Relaxed structures: amorphous Ge19Se49S32

A learned potential made each cell by melting and quenching, and DFT then relaxed it at 0 K.

A cell of the glass, with its volume free (19 Ge, 32 S and 49 Se atoms), relaxed in r2SCAN+rVV10:
100
Lattice="14.3084 0 0 0 14.3084 0 0 0 14.3084" pbc="T T T"
Se 3.746 8.244 0.001
Se 4.005 3.58 0.117
Se 5.79 5.086 0.511
Se 7.666 1.6 0.611
Ge 11.374 6.946 0.611
Se 10.715 10.422 0.754
Ge 7.281 10.119 1.016
Se 0.549 11.516 1.24
S 7.433 7.875 1.378
S 12.262 1.397 1.522
Se 11.088 4.816 1.599
Ge 1.016 13.817 1.646
S 8.997 11.288 1.826
S 5.492 10.931 2.088
Se 10.963 13.98 2.052
Se 11.352 8.689 2.231
Ge 4.518 8.926 2.157
S 13.917 1.002 2.606
Se 5.132 1.481 2.656
S 6.148 7.593 2.956
Se 0.651 4.173 3.178
Se 13.778 11.088 3.288
S 2.158 13.811 3.592
Se 9.089 2.621 3.742
Se 5.106 3.567 3.704
S 13.823 6.01 3.685
Se 2.512 6.801 3.714
S 2.933 8.954 3.744
Se 11.67 5.53 3.761
S 6.058 14.272 3.991
Ge 11.193 14.257 4.394
Ge 0.535 12.696 4.67
Ge 7.988 0.8 4.817
Se 11.053 2.221 4.989
S 1.285 3.118 5.012
S 9.246 13.274 5.033
Ge 3.406 3.792 5.368
S 9.199 7.77 5.352
S 3.663 6.037 5.536
Se 11.347 10.472 5.556
Se 12.993 13.661 5.865
S 11.037 8.382 6.088
S 7.778 9.021 6.077
S 5.269 12.007 6.15
Se 1.851 11.846 6.417
Se 7.494 1.917 6.844
S 3.231 0.841 7.114
S 10.336 4.728 7.117
Se 4.583 10.114 7.081
Se 6.636 5.544 7.17
S 14.242 6.724 7.249
Se 0.059 10.541 7.361
Se 4.008 2.893 7.52
Se 10.296 11.54 7.455
Ge 4.911 13.713 7.627
Se 1.822 7.532 7.931
Se 13.071 2.514 8.103
S 6.885 0.309 8.223
Ge 7.502 8.524 8.273
S 0.818 3.212 8.372
Ge 8.653 5.353 8.444
S 5.735 7.101 8.471
Ge 11.849 4.459 8.748
S 1.097 9.459 8.897
Se 13.157 6.385 9.194
S 9.163 7.383 9.232
Se 11.052 10.343 9.277
Ge 5.139 10.621 9.344
Se 7.484 10.531 9.542
Se 4.294 12.77 9.71
Se 10.58 0.439 10.147
Se 8.748 3.742 10.212
S 12.728 11.496 10.181
Ge 1.305 3.097 10.58
S 10.777 4.425 10.745
Se 4.121 8.966 10.722
Se 1.247 13.218 10.798
Se 3.323 1.909 11.055
S 1.961 5.114 11.322
Se 5.609 5.343 11.336
Ge 11.581 12.965 11.397
Se 11.456 8.073 11.606
Se 6.669 0.083 11.794
Se 13.739 2.307 11.79
Ge 9.041 0.084 11.926
Ge 3.78 4.031 12.08
Se 1.669 11.484 12.313
S 9.703 12.279 12.407
Ge 0.346 0.266 12.548
Ge 4.7 9.884 12.854
Se 7.103 4.552 12.986
S 13.046 8.728 12.973
Se 7.04 10.285 12.965
S 3.706 11.894 13.124
Se 9.813 7.319 13.171
Se 12.781 13.424 13.386
Se 9.671 1.672 13.597
S 13.435 6.978 13.963
Se 2.136 0.517 14.137
Se 6.765 13.921 14.106

A cell of the glass, with its volume free (19 Ge, 32 S and 49 Se atoms), relaxed in r2SCAN+rVV10:
100
Lattice="14.3665 0 0 0 14.3665 0 0 0 14.3665" pbc="T T T"
Ge 7.715 4.886 0.135
Se 0.763 0.249 0.201
S 9.563 0.135 0.31
Se 12.683 8.285 0.423
Se 1.634 9.586 0.486
Se 6.072 3.237 0.639
S 7.048 6.951 0.723
Se 13.372 13.203 0.758
Ge 9.079 12.414 1.026
Se 13.295 6.223 1.14
S 9.398 4.675 1.616
S 5.225 9.979 1.576
Se 10.983 11.107 1.6
Se 13.843 3.052 1.72
Se 1.785 3.673 1.77
Se 1.948 0.368 2.337
Ge 8.165 6.306 2.569
S 7.692 12.965 2.649
Se 12.321 14.255 2.6
Ge 6.336 3.404 3
Se 3.779 10.634 3.123
S 1.471 12.851 3.285
S 12.814 6.312 3.378
S 2.86 6.918 3.443
S 7.92 1.982 3.7
S 4.295 2.785 3.711
Ge 13.294 4.16 3.745
Se 7.449 11.059 3.8
S 6.621 5.387 3.922
Se 9.376 7.857 3.86
Ge 13.737 13.062 4.096
Se 13.369 10.706 4.329
Ge 3.747 8.687 4.49
S 5.174 14.015 4.692
S 11.831 2.826 4.793
S 5.896 8.217 4.942
Se 10.152 6.074 5.194
Se 0.733 4.048 5.292
Ge 2.084 5.98 5.332
Ge 6.804 1.042 5.374
Se 11.361 10.771 5.518
Ge 6.488 12.405 5.513
Ge 4.111 3.156 5.934
Se 13.389 14.184 6.159
Se 2.265 1.652 6.417
Se 0.8 7.657 6.369
Se 8.219 13.819 6.42
Se 2.556 9.256 6.495
S 3.792 5.285 6.61
S 8.556 5.551 6.659
Ge 6.243 9.177 6.916
Se 6.095 2.57 7.048
Se 12.192 3.502 6.978
Se 5.102 11.243 7.044
S 8.463 9.406 7.087
Se 14.168 12.502 7.595
S 3.052 0.013 7.66
Ge 12.198 11.179 7.717
S 10.465 2.66 8.009
S 9.266 6.083 8.5
Se 11.014 0.603 8.681
Se 5.863 7.858 8.836
Ge 8.238 8.045 8.856
Se 10.305 11.932 8.966
Se 12.808 9.368 9.158
Se 6.736 13.085 9.299
S 2.191 0.354 9.491
S 12.556 6.06 9.74
Se 2.076 7.746 9.875
Se 2.822 11.45 9.925
S 12.865 0.607 9.962
Se 7.481 1.009 9.992
S 12.945 4.112 10.024
Ge 10.929 10.154 10.408
Se 5.29 4.022 10.461
S 3.154 4.079 10.945
Se 3.824 0.592 10.958
Se 9.14 8.685 10.958
S 6.346 12.122 11.178
Ge 2.601 9.552 11.305
Se 11.262 3.4 11.366
Se 6.311 5.906 11.513
Ge 4.169 12.638 11.5
Se 1.08 6.502 11.598
Se 13.184 7.069 11.638
S 12.499 0.239 11.892
Se 6.953 1.063 12.192
Se 8.323 4.955 12.212
S 11.608 10.965 12.381
Se 9.183 0.171 12.535
S 4.432 9.064 12.5
Se 0.814 10.216 12.746
Se 2.699 3.062 12.833
Se 12.495 2.29 12.938
S 3.763 12.482 13.7
S 8.191 10.984 13.886
Ge 10.238 10.111 13.95
S 10.532 7.916 14.12
Ge 3.808 10.306 14.242
Se 2.229 4.964 14.289

A cell of the glass, with its volume free (19 Ge, 32 S and 49 Se atoms), relaxed in r2SCAN+rVV10:
100
Lattice="14.4391 0 0 0 14.4391 0 0 0 14.4391" pbc="T T T"
Ge 6.667 3.189 0.056
Ge 0.91 5.731 0.324
S 1.13 12.681 0.324
S 10.287 0.124 0.364
Se 4.351 2.702 0.366
Se 3.155 6.261 1.076
Ge 8.836 9.904 1.196
Ge 8.542 13.371 1.16
Se 10.698 8.404 1.313
Ge 13.746 2.92 1.662
Se 9.574 6.374 1.743
Se 13.867 5.261 2.111
Se 7.735 3.283 2.185
S 7.046 9.001 2.2
S 9.617 11.729 2.258
S 1.075 1.815 2.474
Se 7.03 0.024 2.693
S 11.919 2.191 2.792
Se 5.912 4.686 2.896
S 12.46 0.234 3.113
Se 6.065 12.39 3.207
Ge 8.162 7.425 3.331
S 0.376 11.453 3.314
Se 3.296 9.25 3.548
Se 2.572 11.481 3.468
Ge 14.336 0.935 4.178
S 6.832 5.965 4.401
Se 13.537 7.621 4.38
S 12.671 9.618 4.908
Se 9.327 8.605 5.022
S 7.309 11.766 4.976
S 14.144 10.958 5.236
S 10.866 4.991 5.311
Se 8.084 2.51 5.545
Se 1.273 14.051 5.587
Se 3.405 2.364 5.706
Se 13.682 2.603 5.711
Se 3.571 8.943 5.87
Se 5.017 0.611 5.971
Se 0.803 7.156 5.971
S 4.641 4.132 6.184
S 5.686 9.294 6.326
Ge 10.129 6.839 6.368
S 6.04 11.337 6.481
Ge 9.481 3.985 6.754
Se 11.754 14.037 6.909
Ge 0.388 1.142 7.212
S 11.3 11.917 7.16
Ge 6.571 1.905 7.251
Se 0.766 5.246 7.298
S 8.558 5.838 7.615
Se 11.83 8.004 7.621
S 5.396 3.672 8.023
Se 10.816 2.777 8.281
Se 2.041 2.306 8.469
Se 8.067 9.067 8.629
S 9.785 11.91 8.551
Se 13.256 0.138 8.688
Se 3.153 11.561 8.667
Se 7.388 0.699 9.1
Se 13.981 10.38 9.243
Se 2.524 7.838 9.328
S 2.115 13.289 9.547
Se 0.217 5.533 9.647
Se 11.386 7.124 9.736
Ge 9.142 2.144 9.827
Ge 1.801 10.026 9.905
S 13.595 3.645 9.964
S 5.778 6.445 10.128
Ge 9.82 8.825 10.224
Se 10.608 11.11 10.438
Se 0.769 2.175 10.475
Ge 6.925 8.289 10.529
S 8.347 4.033 10.755
Se 3.536 14.435 10.795
Ge 3.875 7.061 11.134
S 10.245 0.848 11.305
Se 5.412 9.966 11.281
Ge 13.875 10.987 11.533
Se 10.275 4.542 11.679
Se 3.143 4.9 11.827
S 8.646 7.871 11.909
Se 13.405 13.289 11.895
S 1.585 10.536 12.059
Se 13.489 7.648 12.339
Se 4.422 8.555 12.893
Se 12.407 9.649 12.905
Se 3.864 13.431 12.889
S 7.191 1.414 13.257
Ge 9.424 1.497 13.274
Se 0.849 3.853 13.26
Se 8.348 10.57 13.419
S 6.464 5.262 13.657
S 0.793 7.698 13.719
S 13.465 2.715 13.924
Se 9.952 3.743 13.873
Ge 4.274 4.891 13.926
Se 7.124 12.507 13.923
Se 13.504 13.25 14.241
S 2.418 14.222 14.367

A cell of the glass, with its volume free (19 Ge, 32 S and 49 Se atoms), relaxed in r2SCAN+rVV10:
100
Lattice="14.3904 0 0 0 14.3904 0 0 0 14.3904" pbc="T T T"
Se 0.587 4.382 0.146
Ge 5.584 8.259 0.249
S 12.886 5.144 0.366
Se 5.965 13.95 0.634
Ge 5.842 4.502 0.712
Se 2.712 12.01 0.679
Se 0.781 0.326 0.922
S 5.943 10.309 1.172
S 9.323 9.643 1.317
Se 7.636 3.072 1.352
Se 11.056 8.285 1.358
Se 3.728 3.873 1.617
Se 6.569 6.606 1.613
S 13.69 1.725 1.676
Se 10.231 6.122 1.755
Se 12.266 11.584 1.999
Se 0.05 11.648 2.695
Se 0.521 9.261 2.801
S 12.418 0.716 3.015
Se 7.764 12.438 3.099
S 9.178 14.128 3.154
S 2.86 0.029 3.291
Se 3.815 9.646 3.259
Ge 9.287 10.589 3.366
Se 13.294 6.27 3.81
Ge 4.08 3.318 3.888
Se 11.012 5.653 3.931
Se 4.718 13.375 3.937
S 11.31 11.225 4.007
Se 0.061 4.262 4.097
S 6.112 2.415 4.243
Se 5.498 8.459 4.287
S 1.891 9.232 4.469
Se 2.437 1.735 4.609
S 12.808 1.347 4.862
Se 9.03 0.772 5.082
Se 3.898 5.295 5.186
Se 8.67 9.246 5.245
S 8.042 5.142 5.355
S 6.627 9.975 5.561
Se 14.023 14.085 5.892
S 4.242 12.765 5.989
Ge 6.674 3.528 6.099
Se 0.565 4.219 6.398
S 10.499 13.98 6.374
Se 14.212 8.045 6.666
Se 11.279 6.138 7.014
Se 3.496 8.728 7.128
S 5.377 14.165 7.06
Se 4.721 4.346 7.176
Ge 8.971 5.608 7.333
Se 7.941 2.203 7.613
Se 13.256 3.096 7.598
Se 1.784 7.249 7.694
Ge 14.318 0.981 7.887
Se 7.774 7.552 7.928
Se 0.339 11.596 7.956
Se 8.191 11.952 8.035
Se 2.275 0.852 8.211
S 9.695 13.603 8.165
Ge 13.61 9.537 8.387
Se 11.253 9.836 8.373
Se 6.256 13.085 8.73
Se 3.733 10.297 8.851
Se 8.476 4.007 9.041
Se 11.896 6.046 9.292
S 1.998 4.317 9.383
S 5.717 9.545 9.535
S 13.311 0.238 9.743
Ge 10.829 8.087 9.923
Se 5.07 2.088 10.114
Ge 2.711 2.276 10.055
Ge 14.215 12.61 10.063
Se 8.494 7.672 10.155
Se 0.2 8.658 10.345
S 1.815 5.319 11.161
S 12.488 11.813 11.232
Se 1.891 12.368 11.243
S 12.907 3.501 11.517
Ge 5.301 9.565 11.707
Ge 13.126 9.745 11.815
S 1.758 1.876 12.034
S 11.279 8.519 12.094
S 5.454 11.78 12.1
S 7.772 1.597 12.195
Ge 0.595 3.794 12.259
Ge 5.644 2.236 12.413
Se 3.086 8.983 12.391
S 9.736 4.759 12.824
S 6.78 8.302 12.762
S 5.498 4.446 12.898
Ge 11.703 3.816 13.381
Ge 1.006 11.947 13.4
Ge 8.822 2.879 13.69
Se 14.329 9.827 13.829
S 13.914 13.596 13.79
Se 4.345 0.852 13.886
S 3.521 7.625 14.104
Se 10.831 1.775 14.25
Ge 4.978 11.901 14.262

A cell of the glass, with its volume free (19 Ge, 32 S and 49 Se atoms), relaxed in r2SCAN+rVV10:
100
Lattice="14.3166 0 0 0 14.3166 0 0 0 14.3166" pbc="T T T"
Se 3.278 4.916 0.226
Se 12.375 8.103 0.277
Se 0.024 0.4 0.515
Se 7.339 4.477 0.581
S 4.677 1.791 0.794
Ge 2.621 2.727 0.918
Se 9.954 1.832 1.181
Se 4.365 12.918 1.285
S 5.159 9.333 1.649
S 9.896 13.987 1.649
Se 10.242 10.828 1.718
Se 10.83 5.155 1.838
Se 12.118 2.408 2.015
S 1.138 9.901 2.617
Se 10.097 7.153 2.719
Ge 5.155 11.269 2.835
Se 8.421 10.028 2.905
Se 1.679 2.13 3.024
S 13.9 6.577 3.063
Se 13.316 12.883 3.055
Se 3.471 6.847 3.304
Se 6.332 1.098 3.584
S 11.532 3.819 3.56
Se 8.005 6.344 3.619
Ge 1.344 7.876 3.616
S 7.247 11.771 3.611
Se 7.294 3.217 3.759
Ge 14.022 10.824 4.07
S 3.225 3.082 4.319
S 12.143 9.625 4.332
S 3.856 11.287 4.69
Se 3.4 13.505 4.665
Ge 13.06 7.633 4.846
S 10.688 0.216 5.071
Ge 12.851 13.972 5.101
Se 5.972 8.897 5.173
Se 2.147 4.617 5.534
Se 4.256 7.275 5.471
Se 7.313 0.21 5.574
S 13.922 1.583 5.623
Se 7.822 7.496 5.604
S 6.261 3.827 5.654
S 11.506 6.462 5.92
Se 0.85 7.948 5.941
Se 0.633 11.524 6.153
Se 4.065 0.096 6.688
S 13.041 12.451 6.718
Ge 7.396 2.267 6.803
Ge 10.673 1.314 7.015
S 9.452 3.163 6.952
Se 12.955 1.804 7.6
Se 9.124 10.535 7.578
Se 2.224 3.697 7.683
Ge 11.998 7.219 7.971
S 12.714 9.34 8.053
Se 2.159 14.171 8.113
S 5.832 8.313 8.34
Se 6.087 11.994 8.435
Se 4.288 4.462 8.55
Se 9.802 14.083 8.603
S 6.527 1.839 8.828
S 13.428 5.777 8.825
S 2.308 7.708 8.912
Ge 7.231 9.995 8.906
Ge 10.736 9.614 9.083
S 10.141 7.437 9.171
S 4.053 11.358 9.18
Se 7.405 5.433 9.508
Ge 8.264 0.957 9.964
Ge 3.319 6.055 10.043
Se 13.687 12.28 10.036
Se 3.282 13.234 9.969
Ge 0.509 7.026 10.065
Ge 6.41 7.442 10.306
Se 1.008 10.705 10.719
S 7.663 9.182 10.982
Se 1.484 5.178 11.235
Se 9.322 2.635 11.264
Se 10.603 10.372 11.333
Se 7.252 13.543 11.316
Ge 7.473 4.11 11.451
Se 14.245 8.798 11.582
S 11.423 6.097 11.839
Se 4.64 7.011 11.771
S 5.523 3.117 11.91
Ge 12.222 12.047 11.892
S 11.167 13.993 12.339
Se 12.696 4.757 13.066
S 7.838 5.615 13.064
S 7.665 14.298 13.341
Se 10.476 7.144 13.523
Se 1.048 2.073 13.554
Se 14.026 6.526 13.798
Se 3.961 11.43 13.789
S 0.767 12.832 13.831
Ge 9.626 13.337 13.842
Se 13.446 11.387 13.887
S 9.504 11.089 13.953
Ge 5.262 3.667 14.067
S 5.711 10.169 14.173

A cell of the glass, with its volume free (19 Ge, 32 S and 49 Se atoms), relaxed in r2SCAN+rVV10:
100
Lattice="14.3108 0 0 0 14.3108 0 0 0 14.3108" pbc="T T T"
Ge 11.608 4.244 0.228
Se 4.647 7.727 0.151
Ge 5.523 11.064 0.386
S 12.616 13.531 0.486
Se 13.907 4.606 0.617
Se 0.135 8.676 0.564
Se 0.069 2.337 0.846
Se 10.915 10.245 0.775
Se 10.654 0.034 1.134
Se 7.755 5.569 1.073
Se 7.462 11.972 1.453
Se 3.577 10.905 1.71
Se 12.362 8.521 1.849
Se 1.351 7.475 2.14
S 6.308 4.41 2.231
Se 10.691 3.389 2.264
Se 5.319 14.018 2.644
S 9.493 8.613 2.785
Ge 9.101 6.48 2.853
Se 4.693 5.746 2.954
S 11.07 5.384 3.122
Se 6.632 9.223 3.342
S 3.351 2.543 3.454
Se 3.282 0.362 3.695
Se 1.189 9.212 3.732
S 6.873 0.748 3.798
Se 4.538 10.263 3.814
Se 12.881 12.849 4.03
Se 13.549 0.79 4.143
Se 13.19 9.061 4.08
Ge 6.146 7.083 4.333
S 8.005 5.937 4.736
S 9.257 12.412 4.768
Ge 7.523 13.688 5.445
Ge 3.762 3.076 5.61
S 2.02 11.714 5.887
Ge 12.442 1.636 6.115
Se 2.455 5.012 6.107
Se 10.573 3.139 6.165
Se 11.843 5.122 6.156
Se 8.864 8.897 6.198
S 5.748 3.89 6.289
S 5.243 7.637 6.299
Ge 12.887 12.53 6.377
Ge 9.666 11.097 6.549
S 6.102 12.388 6.598
Se 3.261 1.087 6.808
Se 0.056 2.826 6.845
S 11.854 10.591 6.777
Ge 4.554 5.643 7.001
S 8.06 0.751 7.143
Se 0.739 12.968 7.217
Se 3.284 10.603 7.26
Se 11.663 14.2 7.499
Se 13.265 4.599 7.935
Se 2.192 8.577 7.863
Ge 7.437 13.209 8.225
Ge 8.572 8.31 8.458
Se 0.011 9.082 8.458
S 8.14 6.102 8.566
S 9.143 11.828 8.587
Se 2.867 2.372 8.785
Se 4.361 5.812 9.358
S 6.722 9.008 9.53
Se 10.565 8.764 9.723
Ge 6.461 6.791 9.866
Se 6.379 2.85 10.118
S 9.712 1.084 10.274
S 2.827 12.769 10.266
S 6.608 13.333 10.267
Se 4.293 1.725 10.433
S 13.452 11.816 10.352
S 14.089 9.882 10.53
S 11.83 5.77 10.58
Ge 7.562 0.967 10.877
Se 12.466 3.671 11.184
Ge 0.852 12.975 11.298
Se 14.27 0.856 11.355
S 3.67 9.407 11.379
Se 10.548 13.654 11.372
S 9.662 8.356 11.687
S 8.482 4.742 11.852
Ge 10.197 6.203 12.034
Ge 3.388 11.565 12.07
Se 6.781 6.095 12.153
S 1.983 3.943 12.315
S 11.108 2.971 12.75
Se 2.762 8.156 12.862
S 5.162 12.497 13.025
Ge 1.206 1.958 13.077
Se 7.58 1.018 13.277
Se 1.415 11.892 13.351
Ge 9.404 13.864 13.45
S 6.12 9.091 13.723
Se 12.247 11.635 13.71
Se 3.096 0.709 13.812
Se 8.678 11.57 13.786
Se 4.588 2.587 13.911
S 3.124 4.233 13.984
S 10.848 6.337 14.176
